Relaxed surfaces of CsRuIr3As4 (Pma2)

Miller indices refer to the conventional cell with roughly a = 14.8 Å, b = 5.7 Å, c = 5.7 Å. A slab's termination, or an adsorbate's site, needn't be the most stable one. Unless it was free, the lattice is the bulk crystal's, which may come from another functional.

A (100) slab (16 As, 4 Cs, 12 Ir and 4 Ru atoms), relaxed in r2SCAN:
36
Lattice="7.9729 0 0 0.0058 7.9729 0 0 0 31.8753" pbc="T T F"
Cs 2.023 7.971 8.534
As 4.006 2.034 10.666
As 7.954 1.987 10.673
As 4.008 5.934 10.673
As 7.957 5.981 10.666
Ir 3.988 0.001 12.048
Ir 1.997 1.995 12.046
Ir 1.994 5.975 12.046
Ru 7.973 7.967 12.048
Ir 5.977 1.99 12.07
Ir 0.003 3.987 12.07
Ru 3.986 3.981 12.07
Ir 5.985 5.98 12.071
As 2.017 3.985 13.447
As 1.974 7.972 13.428
As 6.009 7.971 13.447
As 5.957 3.985 13.454
Cs 7.973 2.026 15.938
Cs 3.989 6.012 15.938
As 2.019 3.985 18.428
As 5.958 3.985 18.447
As 1.973 7.971 18.421
As 6.007 7.971 18.429
Ir 3.987 0.001 19.805
Ir 1.996 1.994 19.805
Ir 5.977 1.989 19.829
Ir 0.005 3.987 19.828
Ru 3.984 3.981 19.827
Ir 1.994 5.977 19.805
Ir 5.986 5.981 19.829
Ru 7.975 7.968 19.805
As 0.019 1.948 21.202
As 3.967 1.995 21.209
As 0.023 6.021 21.21
As 3.971 5.973 21.202
Cs 6.006 3.984 23.341

A (100) slab (8 As, 2 Cs, 6 Ir and 2 Ru atoms), relaxed in r2SCAN with the first 7 atoms held:
18
Lattice="5.6357 0 0 0 5.6397 0 0 0 29.3924" pbc="T T F"
Ir 0 2.822 12.064
Ir 2.818 2.821 12.064
Ru 0 5.632 12.064
Ir 2.818 5.634 12.064
As 1.392 1.391 13.447
As 4.243 4.244 13.455
Cs 4.204 1.431 15.938
Cs 1.43 1.427 8.608
As 4.247 1.389 10.688
As 1.391 4.246 10.681
As 1.39 1.389 18.396
As 4.244 4.245 18.397
Ir 0 2.818 19.786
Ir 2.815 2.818 19.786
Ir 2.816 5.636 19.787
Ru 5.634 5.637 19.795
As 4.238 1.395 21.187
As 1.393 4.241 21.189
